Relaxed crystal structures

LuCu6Ta7O22 (R-3), relaxed in r2SCAN+U:
{"group": "R-3", "cell": {"a": 6.254, "c": 38.082}, "sites": [["Lu", "3a", 0, 0, 0], ["Ta", "3b", 0, 0, 0.5], ["Ta", "18f", 0.3598, -0.0002, 0.2497], ["Cu", "9e", 0.5, 0, 0], ["Cu", "9d", 0.5, 0, 0.5], ["O", "18f", 0.7536, 0, 0.2479], ["O", "6c", "1/3", "2/3", 0.2535], ["O", "6c", "2/3", "1/3", 0.2418], ["O", "18f", 0.3688, 0.9447, 0.1966], ["O", "18f", 0.3999, 0.0298, 0.2996]]}

LuCu6Ta7O22 (P-1), relaxed in r2SCAN+U:
{"group": "P-1", "cell": {"a": 6.382, "b": 6.198, "c": 13.157, "alpha": 103.34, "beta": 89.98, "gamma": 120.74}, "sites": [["Lu", "1a", 0, 0, 0], ["Ta", "1f", 0.5, 0, 0.5], ["Ta", "2i", 0.5957, 0.4995, 0.7494], ["Ta", "2i", 0.2508, 0.8656, 0.7501], ["Ta", "2i", 0.8863, 0.136, 0.7478], ["Cu", "1d", 0.5, 0, 0], ["Cu", "1c", 0, 0.5, 0], ["Cu", "1e", 0.5, 0.5, 0], ["Cu", "1b", 0, 0, 0.5], ["Cu", "1g", 0, 0.5, 0.5], ["Cu", "1h", 0.5, 0.5, 0.5], ["O", "2i", 0.0304, 0.4946, 0.7422], ["O", "2i", 0.2465, 0.2334, 0.7427], ["O", "2i", 0.5031, 0.7529, 0.7454], ["O", "2i", 0.5942, 0.1797, 0.7604], ["O", "2i", 0.9085, 0.8101, 0.7268], ["O", "2i", 0.5683, 0.3409, 0.5912], ["O", "2i", 0.2559, 0.8145, 0.5904], ["O", "2i", 0.7704, 0.0204, 0.5877], ["O", "2i", 0.6988, 0.6282, 0.8987], ["O", "2i", 0.2702, 0.9696, 0.9004], ["O", "2i", 0.9341, 0.2013, 0.8978]]}

LuCu6Ta7O22 (C2), relaxed in r2SCAN+U:
{"group": "C2", "cell": {"a": 11, "b": 6.164, "c": 13.185, "beta": 106.16}, "sites": [["Lu", "2a", 0, 0.6197, 0], ["Ta", "4c", 0.1881, 0.07, 0.0045], ["Ta", "4c", 0.2498, 0.7406, 0.2475], ["Ta", "2b", 0, 0.383, 0.5], ["Ta", "4c", 0.8242, 0.928, 0.5037], ["Cu", "4c", 0.2307, 0.2495, 0.2536], ["Cu", "4c", 0.0082, 0.0194, 0.2456], ["Cu", "4c", 0.0014, 0.4744, 0.253], ["O", "2a", 0, 1.0206, 0], ["O", "4c", 0.3628, 0.8752, 0.0118], ["O", "4c", 0.3431, 0.2597, 0.0421], ["O", "4c", 0.0911, 0.6236, 0.1745], ["O", "4c", 0.8427, 0.1027, 0.1616], ["O", "4c", 0.2259, 0.0089, 0.1608], ["O", "2b", 0, 1.0177, 0.5], ["O", "4c", 0.6149, 0.136, 0.4958], ["O", "4c", 0.661, 0.7564, 0.477], ["O", "4c", 0.9175, 0.3563, 0.3468], ["O", "4c", 0.1619, 0.9175, 0.3439], ["O", "4c", 0.7697, 0.9897, 0.3498]]}

Cu2Ta4O11 (P21), relaxed in r2SCAN+U:
{"group": "P2_1", "cell": {"a": 6.141, "b": 12.296, "c": 6.312, "beta": 118.33}, "sites": [["Ta", "2a", 0.0116, 0.003, 0.0026], ["Ta", "2a", 0.3228, 0.2595, 0.0158], ["Ta", "2a", 0.6949, 0.2537, 0.6662], ["Ta", "2a", 0.9766, 0.2542, 0.312], ["Cu", "2a", 0.0045, 0.0065, 0.4992], ["Cu", "2a", 0.5011, 0.0048, 0.5134], ["O", "2a", 0.3275, 0.2568, 0.4317], ["O", "2a", 0.0521, 0.2579, 0.6597], ["O", "2a", 0.542, 0.2574, 0.8849], ["O", "2a", -0.0208, 0.2595, -0.0007], ["O", "2a", 0.6527, 0.2547, 0.3252], ["O", "2a", 0.266, 0.1036, 0.0362], ["O", "2a", 0.2747, 0.4135, 0.0433], ["O", "2a", 0.7548, 0.0967, 0.7218], ["O", "2a", 0.7482, 0.4168, 0.7139], ["O", "2a", 0.95, 0.0973, 0.2403], ["O", "2a", 0.9441, 0.4161, 0.2425]]}

LuCu6Ta7O22 (C2), relaxed in PBEsol:
{"group": "C2", "cell": {"a": 10.912, "b": 6.134, "c": 12.691, "beta": 89.86}, "sites": [["Lu", "2a", 0, 0.6184, 0], ["Ta", "4c", 0.1864, 0.0691, 0.0035], ["Ta", "4c", 0.1639, 0.7424, 0.2468], ["Ta", "2b", 0, 0.8812, 0.5], ["Ta", "4c", 0.8208, 0.4272, 0.4987], ["Cu", "4c", 0.1889, 0.2508, 0.252], ["Cu", "4c", 0.9003, 0.5171, 0.2545], ["Cu", "4c", 0.9077, 0.969, 0.2497], ["O", "2a", 0, 0.0218, 0], ["O", "4c", 0.3561, 0.8786, 0.0121], ["O", "4c", 0.3297, 0.2597, 0.0458], ["O", "4c", 0.0326, 0.6062, 0.1748], ["O", "4c", 0.7916, 0.1068, 0.1618], ["O", "4c", 0.1678, 0.0113, 0.1603], ["O", "2b", 0, 0.514, 0.5], ["O", "4c", 0.6191, 0.6315, 0.5031], ["O", "4c", 0.6676, 0.2521, 0.5244], ["O", "4c", 0.0279, 0.8693, 0.3449], ["O", "4c", 0.7831, 0.4058, 0.3463], ["O", "4c", 0.1821, 0.486, 0.3478]]}

LuCu6Ta7O22 (C2), relaxed in r2SCAN+U:
{"group": "C2", "cell": {"a": 10.999, "b": 6.157, "c": 12.684, "beta": 89.76}, "sites": [["Lu", "2a", 0, 0.6171, 0], ["Ta", "4c", 0.1861, 0.0691, 0.0031], ["Ta", "4c", 0.1637, 0.7423, 0.2475], ["Ta", "2b", 0, 0.883, 0.5], ["Ta", "4c", 0.8223, 0.427, 0.4981], ["Cu", "4c", 0.1889, 0.2504, 0.2519], ["Cu", "4c", 0.9023, 0.5153, 0.2537], ["Cu", "4c", 0.9094, 0.9729, 0.2489], ["O", "2a", 0, 0.0193, 0], ["O", "4c", 0.3574, 0.8754, 0.0111], ["O", "4c", 0.3291, 0.2581, 0.0446], ["O", "4c", 0.0351, 0.6097, 0.1743], ["O", "4c", 0.789, 0.1065, 0.1617], ["O", "4c", 0.1687, 0.0066, 0.1595], ["O", "2b", 0, 0.5175, 0.5], ["O", "4c", 0.617, 0.6356, 0.5037], ["O", "4c", 0.6679, 0.2546, 0.5241], ["O", "4c", 0.0298, 0.8693, 0.3457], ["O", "4c", 0.7824, 0.4086, 0.3466], ["O", "4c", 0.1831, 0.4899, 0.349]]}
